Relaxed structures from a DFT study of interstitial C near the interface of SiO2 on 4H-SiC(11-20)

They can include metastable forms and reference structures, such as a clean host or a free molecule. Learned potentials proposed many of the starting structures, and made any amorphous part.

A periodic cell (C161H8O114Si212), relaxed in HSE06:
495
Lattice="10.6618 10.0772 0 -10.6618 10.0772 0 0.455 0.5969 26.1351" pbc="T T T"
C -2.562 12.183 0.544
C 8.101 12.188 0.546
C -4.244 9.51 0.637
C 6.414 9.518 0.635
Si -7.859 10.228 0.643
Si 2.799 10.227 0.633
C -7.839 12.15 0.606
C 2.824 12.151 0.595
Si 4.575 5.181 0.741
C -6.113 7.074 0.668
C 4.552 7.071 0.679
Si -4.319 7.613 0.681
Si 6.343 7.618 0.689
Si -2.545 10.281 0.736
Si 8.116 10.285 0.739
Si 4.569 15.263 0.737
Si 1.021 2.632 0.781
C 0.934 4.528 0.795
C -4.328 4.593 0.838
Si -0.74 5.349 0.805
C -0.611 7.217 0.753
C -9.579 9.516 0.774
C 1.077 9.51 0.759
Si 1.022 12.711 0.778
Si -4.333 12.8 0.789
Si 6.328 12.8 0.786
C 0.936 14.607 0.795
C -4.323 14.67 0.847
Si -0.737 15.43 0.803
C -0.61 17.301 0.751
Si 1.176 7.666 0.902
Si 1.176 17.748 0.91
Si -1.642 12.802 2.148
Si 0.127 0.17 2.241
Si -1.643 2.726 2.152
C -3.389 7.102 2.236
C 7.274 7.106 2.24
Si -1.614 7.767 2.246
C -6.985 9.613 2.21
C 3.672 9.613 2.205
C -1.645 9.653 2.244
C 9.016 9.656 2.246
Si -5.212 10.22 2.177
Si 0.127 10.245 2.233
Si 5.447 10.222 2.176
Si -6.966 12.74 2.2
Si 3.696 12.741 2.194
Si -1.613 17.847 2.246
C 0.117 2.053 2.272
C 3.684 4.547 2.255
C -1.635 4.616 2.284
Si -3.412 5.22 2.325
Si 1.912 5.158 2.302
Si -6.941 7.709 2.26
Si 3.719 7.709 2.263
C -5.202 12.109 2.273
C 0.118 12.129 2.269
C 5.459 12.11 2.27
C 3.684 14.625 2.253
C -1.633 14.695 2.282
Si 1.912 15.236 2.302
Si -3.41 15.299 2.33
C 1.984 7.028 2.384
C 1.986 17.106 2.387
C -4.304 9.613 3.736
C 6.356 9.614 3.734
C 2.792 12.134 3.745
C -2.529 12.163 3.728
C 8.131 12.163 3.73
Si 1.012 2.678 3.803
C -4.313 4.569 3.824
C 1.017 4.559 3.829
Si -0.75 5.211 3.817
Si 4.578 5.197 3.792
C -6.047 7.096 3.782
C -0.744 7.111 3.792
C 4.614 7.096 3.784
Si -4.28 7.729 3.775
Si 1.036 7.717 3.832
Si 6.381 7.73 3.776
C -9.633 9.607 3.775
C 1.027 9.607 3.77
Si -7.861 10.242 3.759
Si 2.799 10.242 3.755
Si -2.534 10.27 3.769
Si 8.126 10.27 3.77
C -7.87 12.133 3.75
Si -4.312 12.756 3.793
Si 1.011 12.754 3.8
Si 6.349 12.756 3.791
C -4.313 14.646 3.827
C 1.017 14.635 3.828
Si -0.749 15.288 3.816
Si 4.579 15.274 3.79
C -0.743 17.189 3.791
Si 1.038 17.795 3.834
Si 0.133 0.167 5.315
C 0.126 2.057 5.332
Si -1.646 2.692 5.298
C -1.643 4.578 5.338
C 3.687 4.571 5.324
Si -3.418 5.206 5.342
Si 1.914 5.201 5.346
C -3.406 7.102 5.316
C 7.256 7.102 5.315
Si -6.96 7.722 5.313
Si -1.636 7.732 5.322
Si 3.7 7.722 5.313
C -6.972 9.611 5.298
C -1.648 9.623 5.305
C 3.688 9.611 5.295
C 9.014 9.623 5.305
Si -5.198 10.242 5.291
Si 0.132 10.243 5.312
Si 5.462 10.243 5.288
C -5.2 12.134 5.322
C 0.126 12.133 5.329
C 5.461 12.135 5.32
Si -6.978 12.758 5.299
Si -1.646 12.769 5.296
Si 3.684 12.759 5.295
C 3.688 14.649 5.322
C -1.643 14.655 5.336
Si -3.418 15.283 5.344
Si 1.915 15.278 5.344
Si -1.636 17.809 5.321
C 1.924 7.097 5.354
C 1.926 17.174 5.354
C -6.073 7.099 6.844
C 4.587 7.099 6.843
Si -4.301 7.727 6.846
Si 6.36 7.727 6.843
C -4.31 9.615 6.834
C 6.351 9.615 6.83
Si -7.864 10.244 6.839
Si -2.535 10.249 6.842
Si 2.797 10.244 6.836
Si 8.127 10.25 6.841
C -7.868 12.138 6.837
C -2.537 12.142 6.838
C 2.793 12.138 6.832
C 8.125 12.143 6.839
Si 1.017 2.685 6.866
C -4.308 4.575 6.869
C 1.023 4.573 6.876
Si -0.75 5.209 6.865
Si 4.58 5.205 6.858
C -0.745 7.105 6.856
Si 1.03 7.726 6.871
C -9.64 9.615 6.853
C 1.02 9.615 6.85
Si -4.314 12.762 6.857
Si 1.017 12.762 6.863
Si 6.348 12.763 6.855
C -4.309 14.651 6.87
C 1.023 14.651 6.874
Si -0.75 15.286 6.863
Si 4.581 15.282 6.856
C -0.744 17.182 6.853
Si 1.031 17.804 6.872
C 0.125 2.065 8.406
Si -1.649 2.69 8.384
C -1.64 4.578 8.393
C 3.69 4.573 8.392
Si -3.414 5.209 8.396
Si 1.916 5.207 8.406
C -3.409 7.104 8.38
C 1.921 7.103 8.399
C 7.253 7.103 8.373
Si -6.964 7.725 8.375
Si -1.636 7.73 8.387
Si 3.695 7.724 8.373
C -6.977 9.613 8.377
C -1.648 9.618 8.379
C 3.684 9.613 8.372
C 9.015 9.619 8.377
Si -5.202 10.245 8.376
Si 0.127 10.249 8.388
Si 5.459 10.247 8.37
C -5.205 12.139 8.392
C 0.124 12.142 8.403
C 5.457 12.141 8.39
Si -6.982 12.762 8.376
Si -1.65 12.767 8.382
Si 3.68 12.763 8.371
C -1.641 14.655 8.39
C 3.691 14.651 8.389
Si -3.415 15.285 8.395
Si 1.917 15.284 8.403
C 1.923 17.18 8.399
Si -1.635 17.807 8.383
Si 0.129 20.327 8.389
Si 1.013 2.69 9.95
C -4.301 4.578 9.93
C 1.03 4.578 9.943
Si -0.744 5.21 9.921
Si 4.585 5.204 9.926
C -6.067 7.099 9.897
C -0.738 7.105 9.918
C 4.593 7.098 9.893
Si -4.294 7.729 9.911
Si 1.032 7.731 9.929
Si 6.366 7.729 9.901
C -9.649 9.623 9.928
C -4.316 9.618 9.914
C 1.012 9.622 9.926
C 6.345 9.619 9.905
Si -7.871 10.244 9.915
Si -2.541 10.248 9.913
Si 2.788 10.244 9.909
Si 8.122 10.249 9.91
C -7.876 12.136 9.903
C -2.545 12.143 9.918
C 2.785 12.136 9.896
C 8.118 12.144 9.92
Si -4.32 12.764 9.933
Si 1.012 12.767 9.945
Si 6.343 12.767 9.931
C -4.303 14.653 9.929
C 1.029 14.655 9.939
Si -0.744 15.287 9.917
Si 4.586 15.283 9.922
C -0.736 17.182 9.912
Si 1.034 17.808 9.928
C -3.38 7.107 11.437
C 7.283 7.106 11.419
Si -6.956 7.716 11.423
Si 3.703 7.715 11.418
C -1.657 9.623 11.446
C 3.676 9.606 11.443
C 9.007 9.625 11.443
Si -5.221 10.253 11.448
Si 5.439 10.256 11.434
Si -6.995 12.759 11.433
Si 3.666 12.761 11.424
C -1.628 14.658 11.446
Si -1.609 17.815 11.445
C 0.11 2.083 11.509
Si -1.66 2.694 11.458
C -1.626 4.581 11.451
C 3.696 4.563 11.462
Si -3.403 5.211 11.459
Si 1.931 5.211 11.476
C 1.93 7.105 11.456
Si -1.61 7.737 11.454
C -6.984 9.606 11.451
Si 0.117 10.26 11.466
C -5.219 12.144 11.474
C 5.442 12.148 11.468
C 0.108 12.159 11.503
Si -1.661 12.77 11.453
C 3.696 14.642 11.454
Si -3.405 15.286 11.454
Si 1.931 15.29 11.471
C 1.933 17.183 11.453
Si 0.12 20.338 11.467
C -6.011 7.04 12.892
C 4.651 7.039 12.884
Si -4.278 7.742 12.947
Si 6.383 7.745 12.918
C -7.927 12.116 12.913
C 2.729 12.116 12.898
C -4.283 4.576 13.008
C 1.084 4.625 13.049
Si -0.71 5.234 12.964
Si 4.599 5.161 13.004
C -0.706 7.116 12.996
Si 1.075 7.747 13.006
C -4.359 9.632 12.979
C 0.996 9.622 12.997
C 6.302 9.636 12.959
Si -7.898 10.236 12.985
Si -2.579 10.229 12.978
Si 2.759 10.238 12.972
Si 8.081 10.231 12.971
C -2.579 12.126 12.983
C 8.081 12.129 12.987
Si -4.332 12.765 13.026
Si 6.328 12.772 13.021
C -4.284 14.649 13.007
C 1.081 14.702 13.039
Si 4.597 15.24 12.996
Si -0.71 15.311 12.956
C -0.702 17.193 12.983
Si 1.076 17.825 13.001
C 0.998 19.701 12.999
Si 1.016 2.727 13.06
Si 1.013 12.804 13.052
Si -1.687 2.735 14.435
C 7.267 7.169 14.449
Si -6.806 7.687 14.388
Si 3.86 7.695 14.377
C 8.986 9.561 14.449
Si -7.089 12.678 14.434
Si 3.563 12.683 14.417
Si -1.684 12.813 14.427
C -1.626 4.615 14.469
Si -3.376 5.306 14.485
C -3.401 7.166 14.494
C 2.081 7.214 14.528
Si -1.641 7.705 14.518
C -6.951 9.528 14.482
C 3.708 9.535 14.462
C -1.675 9.56 14.457
Si 0.034 10.22 14.498
Si 5.433 10.244 14.533
Si 10.694 10.223 14.497
C 5.348 12.135 14.54
C -1.625 14.693 14.459
Si -3.373 15.387 14.474
C 2.074 17.29 14.524
Si -1.636 17.782 14.5
C 0.058 2.043 14.587
C 3.732 4.503 14.602
Si 1.997 5.333 14.597
Si -5.22 10.225 14.567
C -5.301 12.123 14.555
C 0.06 12.117 14.579
C 3.722 14.583 14.576
Si 1.99 15.41 14.585
H -2.167 9.938 15.36
H 8.494 9.934 15.354
H -7.776 12.162 15.634
H 2.874 12.168 15.616
O -5.906 7.271 15.721
O 4.775 7.294 15.707
O -4.231 5.011 15.843
O 0.961 5.069 15.82
O -0.963 6.927 15.841
O -7.608 9.479 15.79
O -4.465 9.471 15.819
O 0.564 9.467 15.847
O 3.062 9.494 15.774
O 6.2 9.505 15.779
O -5.163 12.769 15.849
O 5.471 12.772 15.841
O -4.218 15.102 15.84
O 0.959 15.141 15.809
O -0.963 17.002 15.822
O 0.557 19.55 15.847
Si -0.646 5.32 15.902
Si 6.309 7.864 15.889
O -2.204 12.415 15.945
Si -0.648 15.395 15.898
O 0.333 2.44 15.975
Si -4.373 7.827 15.963
Si 1.794 8.422 15.953
O 8.456 12.423 15.958
O 0.337 12.506 15.967
Si -5.645 14.352 15.995
Si 4.989 14.361 15.972
Si 1.775 18.49 15.953
Si -0.976 2.816 16.933
Si -0.974 12.884 16.922
O -1.058 4.434 17.205
O -1.056 14.496 17.187
O 7.03 7.584 17.301
O 1.628 17.704 17.346
O -3.747 7.502 17.426
O 1.692 7.648 17.358
O 4.368 14.685 17.412
O 4.456 4.563 17.468
O -0.975 2.09 18.34
O -0.982 12.15 18.324
Si 7.264 8.134 18.804
Si -3.535 8.127 18.918
Si 1.701 17.857 18.948
Si 1.704 7.843 18.96
O -2.098 8.878 18.989
O 8.593 9.071 18.954
Si -6.063 14.373 19.046
Si 4.547 14.376 18.977
O -7.39 8.056 19.205
O 5.885 8.85 19.24
O -4.842 9.055 19.154
O 3.256 8.144 19.284
O 0.574 8.941 19.324
O 3.877 12.97 19.303
O 6.112 14.329 19.345
O -6.551 12.894 19.39
O 0.604 18.968 19.391
O -4.529 14.517 19.534
O -1.964 16.153 19.492
O -6.979 10.445 19.614
O 3.944 10.516 19.601
O 3.701 5.35 19.842
O 1.409 16.524 19.825
Si -1.308 2.154 19.916
O 1.39 6.531 19.861
Si -6.295 9.03 19.855
Si 4.434 9.037 19.903
Si -1.344 12.211 19.893
O 3.806 15.476 19.871
C -2.884 16.813 19.948
Si -0.868 9.226 20.002
Si -0.837 19.351 20.012
O -3.502 7.077 20.137
O -2.891 12.565 20.133
O 1.75 2.091 20.237
O 7.8 12.532 20.178
Si -7.341 11.829 20.281
Si 3.33 11.821 20.257
O 1.723 11.937 20.296
O -1.018 10.754 20.454
O 9.785 10.804 20.494
Si 6.88 13.761 20.649
O -0.467 3.275 20.71
O -0.448 13.268 20.711
Si 2.47 5.752 20.794
Si -3.795 13.731 20.757
Si 2.494 15.765 20.767
Si 1.008 3.045 21.308
O -2.945 4.878 21.319
Si 1.026 13.009 21.294
O 1.833 14.408 21.321
O 1.752 4.467 21.433
O -0.939 8.431 21.398
O -6.119 8.646 21.413
O -1.064 18.527 21.379
O 4.563 8.721 21.477
Si -3.504 6.361 21.585
O -4.918 13.187 21.746
O -2.961 14.76 21.663
Si -3.366 16.313 21.743
O 3.734 11.867 21.817
O 5.825 13.307 21.759
O -6.989 11.763 21.856
O 3.08 6.625 22.017
O 3.008 16.659 22.023
O 5.733 6.461 22.128
O -5.012 6.382 22.178
Si -6.279 7.367 22.389
Si 4.446 7.405 22.404
O -2.553 7.01 22.717
Si -5.707 12.197 22.715
Si 5.009 12.292 22.688
O 1.015 2.352 22.78
Si -1.673 8.356 22.826
O 1.019 12.394 22.799
O -2.453 17.022 22.877
Si -1.672 18.439 22.865
O 5.905 11.014 23.032
O -4.788 10.936 23.052
O 7.949 9.54 23.197
O -2.666 9.576 23.162
O -6.288 7.89 23.913
O 4.433 7.87 23.944
O -0.533 8.275 23.98
Si -3.474 10.719 23.965
Si 7.188 10.738 23.969
O -2.613 12.095 23.964
O 8.093 12.087 23.967
O 4.534 13 24.046
O -0.478 18.424 23.959
O -0.622 3.77 24.079
O -6.148 12.943 24.065
O -0.635 13.827 24.074
Si 0.863 3.147 24.178
Si 0.853 13.211 24.178
O 2.229 4.028 24.372
O 2.216 14.103 24.365
O -3.065 4.548 24.469
O -3.077 14.624 24.495
Si -2.012 3.294 24.78
Si -2.027 13.364 24.778
Si 3.64 3.655 25.149
Si 3.633 13.747 25.138
Si -6.708 8.346 25.392
Si 3.967 8.341 25.404
Si -0.362 8.972 25.422
O -4.181 10.456 25.425
O 6.477 10.48 25.426
Si -0.346 19.071 25.426
Si -2.892 5.782 25.535
O -3.213 7.402 25.49
O 7.453 7.406 25.506
O -6.795 9.983 25.504
O 3.872 9.977 25.501
O -1.517 10.103 25.549
Si -2.884 15.864 25.546
O 0.77 2.454 25.643
O 4.333 5.075 25.555
O 0.963 9.947 25.553
O 9.148 10.108 25.556
O 0.766 12.527 25.648
O 4.314 15.169 25.556
O 0.973 20.045 25.568
O -1.284 5.64 25.708
O 2.477 7.738 25.721
O -1.275 15.721 25.703
O 2.467 17.822 25.726
H -4.652 12.963 25.76
H 6.012 12.966 25.754
H 1.914 5.524 26.06
H 1.916 15.604 26.06

A periodic cell (C161H8O114Si212, charge -1, net moment 1 μB), relaxed in HSE06:
495
Lattice="10.6618 10.0772 0 -10.6618 10.0772 0 0.455 0.5969 26.1351" pbc="T T T"
C -4.25 9.505 0.625
Si -7.866 10.233 0.637
Si 2.811 10.229 0.625
C -2.538 12.147 0.567
C -7.837 12.158 0.604
C 2.837 12.159 0.598
C 8.087 12.197 0.576
Si 4.607 5.208 0.713
C -6.108 7.078 0.675
C 4.579 7.103 0.67
Si -4.313 7.61 0.678
Si -2.546 10.263 0.748
Si -4.308 12.852 0.717
C -4.297 14.736 0.737
Si 4.575 15.272 0.748
Si 1.029 2.635 0.8
C 0.94 4.528 0.807
Si -0.733 5.342 0.81
C -0.591 7.205 0.76
Si 6.375 7.682 0.806
C -9.587 9.514 0.776
C 1.087 9.507 0.758
C 6.396 9.577 0.768
Si 8.104 10.308 0.814
Si 1.03 12.718 0.782
Si 6.319 12.811 0.814
C 0.934 14.613 0.802
Si -0.76 15.423 0.782
C -0.611 17.298 0.809
C -4.323 4.6 0.856
Si 1.199 7.662 0.892
Si 1.171 17.746 0.919
Si -1.643 12.801 2.147
Si -1.643 2.732 2.166
C 3.701 4.563 2.24
C -3.381 7.106 2.237
Si -1.602 7.763 2.248
C -6.983 9.625 2.205
C 3.671 9.625 2.216
Si -5.207 10.245 2.157
Si 0.131 10.244 2.23
C -5.178 12.137 2.243
Si -6.943 12.756 2.186
Si 3.694 12.752 2.204
Si 0.127 0.172 2.252
C 0.117 2.057 2.287
C -1.631 4.62 2.294
Si -3.406 5.227 2.335
Si 1.928 5.163 2.3
C 7.274 7.13 2.344
Si -6.937 7.72 2.262
Si 3.731 7.719 2.257
C -1.638 9.643 2.253
C 9.022 9.662 2.296
Si 5.44 10.246 2.255
C 0.124 12.129 2.271
C 5.452 12.129 2.303
C 3.683 14.634 2.261
C -1.642 14.696 2.275
Si 1.909 15.243 2.302
Si -3.418 15.32 2.272
Si -1.616 17.848 2.29
C 1.997 7.033 2.384
C 1.994 17.113 2.396
C -4.303 9.622 3.726
C -7.86 12.142 3.743
C -2.524 12.163 3.732
C 8.13 12.171 3.747
Si 1.019 2.682 3.806
C -4.311 4.579 3.836
C 1.025 4.563 3.83
Si -0.742 5.213 3.821
Si 4.587 5.204 3.78
C -6.041 7.104 3.785
C -0.737 7.111 3.798
C 4.613 7.106 3.793
Si -4.276 7.739 3.77
Si 1.043 7.72 3.828
Si 6.38 7.739 3.833
C -9.626 9.612 3.784
C 1.026 9.609 3.775
C 6.354 9.627 3.793
Si 2.794 10.248 3.759
Si -7.856 10.251 3.754
Si -2.532 10.273 3.767
Si 8.125 10.277 3.804
C 2.789 12.14 3.754
Si -4.306 12.767 3.771
Si 1.009 12.759 3.8
Si 6.349 12.77 3.811
C 1.014 14.639 3.829
C -4.307 14.654 3.799
Si -0.757 15.29 3.807
Si 4.579 15.282 3.793
C -0.735 17.191 3.821
Si 1.042 17.798 3.841
Si 0.136 0.169 5.321
C 0.13 2.06 5.337
Si -1.643 2.696 5.306
C -1.64 4.583 5.343
C 3.692 4.576 5.318
Si -3.415 5.214 5.347
Si 1.92 5.205 5.343
C -3.402 7.109 5.316
Si -6.956 7.727 5.312
Si -1.633 7.735 5.321
Si 3.698 7.727 5.313
C -6.968 9.616 5.296
C -1.648 9.625 5.308
C 3.684 9.618 5.304
C 9.018 9.626 5.331
Si -5.195 10.25 5.281
Si 0.13 10.247 5.311
Si 5.459 10.253 5.319
C -5.195 12.14 5.311
C 0.125 12.136 5.332
C 5.458 12.145 5.338
Si -6.972 12.764 5.29
Si -1.647 12.771 5.294
Si 3.681 12.765 5.3
C -1.644 14.657 5.335
C 3.687 14.655 5.326
Si -3.419 15.286 5.327
Si 1.913 15.282 5.343
Si -1.634 17.81 5.34
C 1.924 7.1 5.356
C 7.259 7.104 5.355
C 1.932 17.177 5.361
Si 4.581 5.207 6.849
C -6.07 7.103 6.844
C 4.586 7.102 6.845
Si -4.299 7.731 6.843
C -4.31 9.618 6.83
Si -7.861 10.246 6.835
Si 2.792 10.248 6.838
Si -2.536 10.251 6.84
C -7.866 12.14 6.832
C -2.538 12.144 6.839
C 2.79 12.142 6.838
C 8.124 12.146 6.849
Si -4.314 12.764 6.848
Si 1.02 2.687 6.866
C -4.307 4.58 6.874
C 1.025 4.575 6.875
Si -0.748 5.211 6.866
C -0.745 7.107 6.858
Si 1.028 7.729 6.869
Si 6.36 7.729 6.861
C -9.637 9.617 6.858
C 1.017 9.617 6.853
C 6.35 9.619 6.853
Si 8.126 10.252 6.856
Si 1.014 12.765 6.863
Si 6.348 12.77 6.865
C -4.309 14.651 6.86
C 1.022 14.652 6.875
Si -0.751 15.287 6.86
Si 4.581 15.286 6.856
C -0.739 17.183 6.868
Si 1.034 17.805 6.874
C 0.125 2.065 8.408
Si -1.649 2.691 8.389
C -1.64 4.579 8.395
C 3.689 4.573 8.384
Si -3.414 5.212 8.397
Si 1.916 5.207 8.401
C -3.409 7.105 8.379
C 1.919 7.103 8.398
C 7.255 7.102 8.383
Si -6.963 7.725 8.372
Si -1.637 7.731 8.386
Si 3.692 7.726 8.367
C -6.976 9.613 8.374
C -1.65 9.619 8.379
C 3.68 9.616 8.375
C 9.016 9.618 8.389
Si -5.202 10.246 8.37
Si 5.456 10.249 8.379
Si 0.124 10.25 8.386
C -5.206 12.139 8.387
C 0.122 12.143 8.405
C 5.454 12.144 8.398
Si -6.982 12.762 8.368
Si -1.653 12.767 8.38
Si 3.678 12.765 8.373
C -1.642 14.655 8.389
C 3.69 14.653 8.39
Si -3.416 15.284 8.385
Si 1.916 15.285 8.401
C 1.926 17.18 8.4
Si -1.634 17.806 8.39
Si 0.129 20.326 8.392
Si 1.011 2.688 9.948
C -4.301 4.577 9.932
C 1.027 4.575 9.939
Si -0.746 5.208 9.921
Si 4.582 5.203 9.913
C -6.066 7.097 9.895
C -0.741 7.103 9.917
C 4.59 7.097 9.884
Si -4.295 7.728 9.908
Si 1.028 7.73 9.924
Si 6.364 7.728 9.897
C -9.648 9.621 9.93
C -4.317 9.617 9.911
C 1.007 9.622 9.925
C 6.343 9.618 9.909
Si -7.871 10.241 9.909
Si -2.543 10.247 9.911
Si 2.783 10.245 9.906
Si 8.12 10.248 9.916
C -7.877 12.133 9.896
C -2.547 12.141 9.918
C 2.781 12.137 9.897
C 8.116 12.143 9.926
Si -4.322 12.762 9.926
Si 1.008 12.767 9.945
Si 6.341 12.767 9.934
C -4.306 14.65 9.919
C 1.028 14.654 9.938
Si -0.745 15.286 9.913
Si 4.585 15.282 9.921
C -0.734 17.18 9.916
Si 1.036 17.806 9.925
C 3.691 4.559 11.446
C -3.38 7.103 11.433
C 1.923 7.102 11.448
C 7.282 7.101 11.408
Si -6.955 7.711 11.419
Si 3.695 7.714 11.401
C -6.984 9.601 11.445
C -1.66 9.62 11.445
C 3.669 9.605 11.439
C 9.005 9.621 11.448
Si -5.221 10.249 11.444
Si 5.434 10.255 11.431
Si -6.997 12.754 11.423
Si 3.662 12.759 11.424
C -1.63 14.655 11.441
Si -3.407 15.282 11.441
C 1.934 17.179 11.449
Si -1.61 17.811 11.444
C 0.108 2.078 11.51
Si -1.662 2.689 11.463
C -1.629 4.576 11.453
Si -3.405 5.208 11.457
Si 1.926 5.207 11.468
Si -1.613 7.733 11.451
Si 0.111 10.258 11.463
C -5.222 12.14 11.469
C 5.438 12.146 11.47
C 0.103 12.157 11.505
Si -1.665 12.767 11.452
C 3.695 14.64 11.454
Si 1.93 15.286 11.467
Si 0.119 20.334 11.469
C -6.005 7.033 12.885
C 4.643 7.035 12.856
Si -4.274 7.737 12.942
Si 6.375 7.741 12.893
C 6.296 9.632 12.95
C -7.929 12.108 12.902
C 2.722 12.114 12.897
C -4.283 4.569 13.008
C 1.079 4.615 13.04
Si -0.713 5.224 12.965
Si 4.595 5.157 12.98
C -0.713 7.107 12.993
Si 1.063 7.742 12.995
C -4.357 9.627 12.977
C 0.985 9.619 12.994
Si -7.895 10.23 12.976
Si -2.579 10.223 12.977
Si 2.745 10.236 12.965
Si 8.077 10.226 12.974
C -2.581 12.121 12.983
C 8.081 12.122 12.996
Si -4.335 12.761 13.02
Si 6.327 12.766 13.022
C -4.289 14.643 12.988
C 1.079 14.697 13.036
Si 4.598 15.235 12.995
Si -0.712 15.308 12.95
C -0.703 17.189 12.983
Si 1.077 17.819 12.993
C 1 19.694 13
Si 1.014 2.717 13.06
Si 1.006 12.801 13.055
Si 3.831 7.688 14.334
Si -1.684 2.72 14.45
C 7.258 7.159 14.412
Si -6.795 7.681 14.379
C 3.69 9.527 14.448
Si -7.091 12.673 14.42
Si 3.557 12.678 14.415
Si -1.691 12.809 14.429
Si -3.378 15.38 14.45
C -1.626 4.599 14.474
Si -3.374 5.296 14.483
C -3.398 7.155 14.488
C 2.062 7.202 14.508
Si -1.639 7.692 14.519
C -6.943 9.524 14.467
C -1.677 9.551 14.459
C 8.981 9.554 14.453
Si 0.03 10.214 14.503
Si 5.415 10.236 14.515
Si 10.695 10.205 14.503
C 5.341 12.127 14.534
C -1.63 14.688 14.451
C 2.084 17.282 14.503
Si -1.648 17.777 14.495
C 0.063 2.026 14.595
C 3.726 4.499 14.565
Si 1.991 5.322 14.579
Si -5.214 10.22 14.565
C -5.304 12.119 14.552
C 0.053 12.114 14.591
C 3.721 14.577 14.578
Si 1.989 15.406 14.58
H -2.172 9.927 15.361
H 8.49 9.923 15.36
O 4.736 7.265 15.65
H -7.784 12.168 15.621
H 2.87 12.163 15.615
O -5.899 7.268 15.718
O -4.229 4.998 15.84
O 0.964 5.047 15.808
O -0.963 6.903 15.84
Si 6.261 7.84 15.821
O -7.61 9.485 15.766
O -4.461 9.461 15.818
O 0.56 9.453 15.847
O 3.053 9.471 15.764
O 6.175 9.484 15.751
O -5.188 12.774 15.844
O 5.469 12.759 15.837
O -4.224 15.09 15.808
O 0.949 15.143 15.799
O -0.982 16.999 15.821
O 0.556 19.511 15.848
Si -0.642 5.295 15.908
Si 1.784 8.397 15.945
O -2.219 12.426 15.949
Si -0.658 15.394 15.886
Si 1.797 18.473 15.928
O 0.345 2.411 15.985
Si -4.362 7.817 15.96
O 8.469 12.404 15.977
O 0.317 12.511 15.981
Si 4.992 14.349 15.973
Si -5.663 14.366 15.958
Si -0.996 12.896 16.935
Si -0.957 2.778 16.957
O -1.037 4.4 17.215
O 6.923 7.501 17.22
O -1.069 14.515 17.192
O 1.66 7.593 17.331
O 1.744 17.64 17.295
O 4.394 4.628 17.397
O -3.704 7.472 17.406
O 4.389 14.673 17.419
O -1.019 12.179 18.343
O -0.943 2.027 18.356
Si 7.095 8.081 18.704
O 8.517 8.869 18.76
Si 1.749 7.76 18.937
Si -3.463 8.057 18.914
Si -6.115 14.316 18.949
Si 1.757 17.873 18.89
O -2.029 8.815 18.983
Si 4.578 14.359 18.984
O 5.843 9.032 19.092
O -7.364 8.14 19.212
O 3.313 8.062 19.168
O -4.762 8.98 19.166
O -6.881 12.94 19.192
O 0.603 18.98 19.164
O 3.926 12.947 19.304
O -4.572 14.16 19.338
O 0.635 8.858 19.356
O 6.143 14.305 19.352
O 3.761 10.477 19.536
O 7.03 6.797 19.637
O -6.743 10.499 19.635
O 1.474 6.443 19.846
Si 4.401 9.048 19.813
O 1.463 16.563 19.795
Si -0.888 19.149 19.77
O 3.834 5.334 19.869
Si -6.204 9.031 19.875
Si 9.339 12.053 19.93
Si -1.325 12.181 19.929
O 3.831 15.468 19.865
Si -0.81 9.177 20.008
O -3.424 6.992 20.12
Si -7.327 11.828 20.243
Si 3.303 11.815 20.235
O 7.802 12.456 20.159
O 1.73 1.82 20.344
O 1.709 12.012 20.265
O -2.863 12.481 20.255
O 9.615 10.543 20.416
O -0.931 10.717 20.422
Si 6.903 13.693 20.647
O -0.455 13.27 20.736
Si -3.751 13.757 20.672
O -0.459 3.034 20.786
Si 2.552 5.659 20.787
Si 2.521 15.79 20.757
O -0.966 17.991 20.89
O -2.877 14.995 21.181
Si -3.364 16.539 21.208
Si 1.045 2.895 21.34
O 1.807 4.326 21.321
O -2.921 4.8 21.335
Si 1.032 13.051 21.302
O 1.82 14.459 21.315
O -0.926 8.411 21.414
O -6.054 8.637 21.43
O 4.499 8.739 21.392
Si -3.458 6.296 21.583
O 5.842 13.234 21.747
C -2.014 17.685 21.69
O 3.732 11.833 21.787
O -6.846 11.969 21.768
O -4.752 13.409 21.869
O 3.159 6.538 22.012
O 5.852 6.612 21.971
O 3.051 16.672 22.011
O -4.97 6.363 22.172
Si 4.503 7.419 22.335
Si -6.231 7.356 22.4
O -2.498 6.935 22.711
Si -5.601 12.346 22.707
Si 4.98 12.273 22.691
O 1.074 2.292 22.845
Si -1.67 8.314 22.836
O 1.082 12.414 22.793
O -4.721 11.048 23.024
O 5.817 10.99 23.131
O -2.722 9.487 23.159
Si -2.125 18.07 23.44
O 7.641 9.333 23.592
O -2.831 16.64 23.765
O -6.264 7.875 23.925
O 4.454 7.88 23.892
O -0.527 8.26 23.987
Si -3.445 10.698 23.955
O -2.452 11.966 23.987
O 8.026 12.023 24.01
O 4.51 13.045 24.014
O -0.651 3.685 24.073
Si 7.055 10.715 24.125
O -6.155 12.993 24.062
O -0.607 13.793 24.067
O -0.65 18.347 24.096
Si 0.854 3.116 24.211
Si 0.883 13.215 24.181
O 2.196 4.037 24.391
O 2.222 14.135 24.38
O -3.066 4.519 24.488
O -3.089 14.397 24.607
Si -2.042 3.237 24.796
Si -1.963 13.275 24.818
Si 3.639 13.768 25.145
Si 3.627 3.686 25.152
Si -2.834 15.95 25.287
Si -6.706 8.343 25.399
Si 3.993 8.342 25.37
Si -0.352 8.951 25.431
O -4.18 10.433 25.403
Si -2.881 5.761 25.545
O -3.207 7.382 25.492
O -6.8 9.979 25.502
O 3.856 9.978 25.478
Si -0.402 19.065 25.505
O 4.295 5.113 25.556
O 0.965 9.937 25.555
O -1.523 10.05 25.579
O 9.154 10.165 25.637
O 6.387 10.626 25.616
O 0.804 12.515 25.645
O 4.326 15.185 25.562
O 0.954 20.011 25.574
O 0.762 2.445 25.681
O -1.271 5.624 25.708
O 2.504 7.734 25.712
O -1.241 15.678 25.667
O 2.473 17.816 25.738
O 7.72 7.575 25.805
H -4.684 12.9 25.782
H 5.985 13.024 25.78
H 1.915 5.522 26.068
H 1.91 15.609 26.066
